Relaxed structures: Fm-3m Co2MnGe(100) on P-4m2 AlGaAs2(001) [zincblende (100)]

2 cells of Co2MnGe(100) on 2 of AlGaAs2(001), with [010] along [110]; the film is strained by −0.3% and −0.3% in the plane and +0.4% along its normal. The learned potential PET-MAD placed the film on the substrate, for up to three pairs of terminations. DFT then relaxed up to 6 Å on each side of the interface, with the rest of the substrate held and the rest of the film rigid, and the same atoms of each slab alone.

The interface (8 Al, 16 As, 20 Co, 8 Ga, 10 Ge and 10 Mn atoms), relaxed in r2SCAN+rVV10:
72
Lattice="3.9959 3.9959 0 -3.9959 3.9959 0 0 0 50.4" pbc="T T F"
Ga 0 0 7.563
As -0.003 2.283 7.612
As 0 5.709 7.615
Al -1.999 5.991 9.106
Al 1.997 5.99 9.108
As -2.003 3.994 10.544
As 2.004 3.992 10.544
Ga 0 0 11.957
Ga 0 3.996 11.957
As 0 1.998 13.378
As 0 5.994 13.378
Al -1.998 1.998 14.793
Al 1.998 1.998 14.793
As -1.998 3.996 16.208
As 1.998 3.996 16.208
Ga 0 0 17.629
Ga 0 3.996 17.629
As 0 1.998 19.05
As 0 5.994 19.05
Al -1.998 1.998 20.465
Al 1.998 1.998 20.465
As -1.998 3.996 21.88
As 1.998 3.996 21.88
Ga 0 0 23.308
Ga 0 3.996 23.294
As 0 2.008 24.72
As 0 5.984 24.72
Al -1.998 1.998 26.142
Al 1.998 1.998 26.142
As -2.248 3.996 27.545
As 2.248 3.996 27.545
Ga 0 3.997 28.422
Mn -2.1 3.995 30.087
Mn 2.1 3.995 30.087
Ge 0 1.979 30.318
Ge 0 6.011 30.317
Co 1.998 1.997 31.643
Co 0 3.995 31.609
Co 1.998 5.993 31.643
Co 3.995 3.995 31.679
Mn 0 2.004 33.09
Ge -1.994 3.995 33.081
Ge 1.993 3.995 33.081
Mn 0 5.986 33.09
Co 1.998 1.997 34.504
Co 0 3.995 34.501
Co 3.995 3.995 34.505
Co 1.998 5.993 34.504
Ge 0 1.997 35.925
Mn -1.998 3.995 35.925
Mn 1.998 3.995 35.925
Ge 0 5.993 35.925
Co 1.998 1.997 37.348
Co 0 3.995 37.348
Co 3.995 3.995 37.348
Co 1.998 5.993 37.348
Mn 0 1.997 38.77
Ge -1.998 3.995 38.77
Ge 1.998 3.995 38.77
Mn 0 5.993 38.77
Co 1.998 1.997 40.192
Co 0 3.995 40.192
Co 3.995 3.995 40.192
Co 1.998 5.993 40.192
Ge 0 1.997 41.615
Mn -1.998 3.995 41.615
Mn 1.998 3.995 41.615
Ge 0 5.993 41.615
Co 1.998 1.997 43.037
Co 0 3.995 43.037
Co 3.995 3.995 43.037
Co 1.998 5.993 43.037

The strained slab of Fm-3m Co2MnGe(100) alone (20 Co, 10 Ge and 10 Mn atoms), relaxed in r2SCAN+rVV10:
40
Lattice="3.9959 3.9959 0 -3.9959 3.9959 0 0 0 25.92" pbc="T T F"
Mn -2.002 3.994 6.475
Mn 1.993 3.994 6.475
Ge -0.005 1.997 6.611
Ge -0.005 5.993 6.611
Co 1.993 1.996 7.952
Co -0.004 3.995 7.952
Co 3.992 3.995 7.952
Co 1.993 5.992 7.952
Mn -0.005 1.997 9.396
Ge -2.002 3.995 9.412
Ge 1.994 3.995 9.412
Mn -0.005 5.993 9.396
Co 1.993 1.997 10.822
Co -0.005 3.995 10.822
Co 3.991 3.995 10.822
Co 1.993 5.993 10.822
Ge -0.005 1.997 12.249
Mn -2.003 3.995 12.249
Mn 1.993 3.995 12.249
Ge -0.005 5.993 12.249
Co 1.993 1.997 13.671
Co -0.005 3.995 13.671
Co 3.991 3.995 13.671
Co 1.993 5.993 13.671
Mn -0.005 1.997 15.093
Ge -2.003 3.995 15.093
Ge 1.993 3.995 15.093
Mn -0.005 5.993 15.093
Co 1.993 1.997 16.516
Co -0.005 3.995 16.516
Co 3.991 3.995 16.516
Co 1.993 5.993 16.516
Ge -0.005 1.997 17.938
Mn -2.003 3.995 17.938
Mn 1.993 3.995 17.938
Ge -0.005 5.993 17.938
Co 1.993 1.997 19.36
Co -0.005 3.995 19.36
Co 3.991 3.995 19.36
Co 1.993 5.993 19.36

The interface (8 Al, 16 As, 20 Co, 8 Ga, 10 Ge and 10 Mn atoms), relaxed in r2SCAN+rVV10:
72
Lattice="3.9959 3.9959 0 -3.9959 3.9959 0 0 0 50.4" pbc="T T F"
Ga 0 0 7.667
As -0.003 2.283 7.716
As 0 5.709 7.719
Al -1.999 5.991 9.211
Al 1.997 5.99 9.213
As -2.003 3.994 10.649
As 2.004 3.992 10.648
Ga 0 0 12.062
Ga 0 3.996 12.062
As 0 1.998 13.483
As 0 5.994 13.483
Al -1.998 1.998 14.898
Al 1.998 1.998 14.898
As -1.998 3.996 16.313
As 1.998 3.996 16.313
Ga 0 0 17.734
Ga 0 3.996 17.734
As 0 1.998 19.155
As 0 5.994 19.155
Al -1.998 1.998 20.57
Al 1.998 1.998 20.57
As -1.998 3.996 21.985
As 1.998 3.996 21.985
Ga 0 0.003 23.42
Ga 0 4.001 23.383
As 0 2.032 24.818
As 0 5.968 24.823
Al -1.995 2 26.25
Al 1.995 2 26.25
As -2.317 3.999 27.66
As 2.315 3.998 27.661
Ga -0.001 4.045 28.682
Co 0.001 1.789 29.838
Co 0 6.29 29.837
Co -2.08 4.042 29.979
Co 2.077 4.042 29.979
Mn -0.001 4.049 31.302
Ge -1.998 2.047 31.355
Ge 1.997 2.047 31.355
Mn -0.001 0.052 31.488
Co -0.001 2.078 32.789
Co -1.975 4.046 32.788
Co 1.973 4.046 32.789
Co -0.001 6.019 32.787
Ge -0.001 0.051 34.218
Mn -1.999 2.05 34.211
Mn 1.997 2.05 34.211
Ge -0.001 4.049 34.229
Co -0.001 2.05 35.639
Co -1.999 4.048 35.639
Co 1.997 4.048 35.639
Co -0.001 6.046 35.639
Mn -0.001 0.052 37.062
Ge -1.999 2.05 37.062
Ge 1.997 2.05 37.062
Mn -0.001 4.048 37.062
Co -0.001 2.05 38.484
Co -1.999 4.048 38.484
Co 1.997 4.048 38.484
Co -0.001 6.046 38.484
Ge -0.001 0.052 39.906
Mn -1.999 2.05 39.906
Mn 1.997 2.05 39.906
Ge -0.001 4.048 39.906
Co -0.001 2.05 41.328
Co -1.999 4.048 41.328
Co 1.997 4.048 41.328
Co -0.001 6.046 41.328
Mn -0.001 0.052 42.751
Ge -1.999 2.05 42.751
Ge 1.997 2.05 42.751
Mn -0.001 4.048 42.751

The strained slab of Fm-3m Co2MnGe(100) alone (20 Co, 10 Ge and 10 Mn atoms), relaxed in r2SCAN+rVV10:
40
Lattice="3.9959 3.9959 0 -3.9959 3.9959 0 0 0 25.92" pbc="T T F"
Co -0.004 2.075 6.424
Co -2.002 4.072 6.424
Co 1.994 4.072 6.424
Co -0.004 6.071 6.424
Mn -0.004 0.077 7.986
Ge -2.002 2.075 7.975
Ge 1.993 2.075 7.975
Mn -0.004 4.073 7.986
Co -0.004 2.075 9.396
Co -2.002 4.073 9.396
Co 1.994 4.073 9.396
Co -0.005 6.071 9.396
Ge -0.004 0.077 10.833
Mn -2.002 2.075 10.823
Mn 1.994 2.075 10.823
Ge -0.004 4.073 10.833
Co -0.004 2.075 12.249
Co -2.002 4.073 12.249
Co 1.994 4.073 12.249
Co -0.004 6.071 12.249
Mn -0.004 0.077 13.671
Ge -2.002 2.075 13.671
Ge 1.994 2.075 13.671
Mn -0.004 4.073 13.671
Co -0.004 2.075 15.093
Co -2.002 4.073 15.093
Co 1.994 4.073 15.093
Co -0.004 6.071 15.093
Ge -0.004 0.077 16.516
Mn -2.002 2.075 16.516
Mn 1.994 2.075 16.516
Ge -0.004 4.073 16.516
Co -0.004 2.075 17.938
Co -2.002 4.073 17.938
Co 1.994 4.073 17.938
Co -0.004 6.071 17.938
Mn -0.004 0.077 19.36
Ge -2.002 2.075 19.36
Ge 1.994 2.075 19.36
Mn -0.004 4.073 19.36
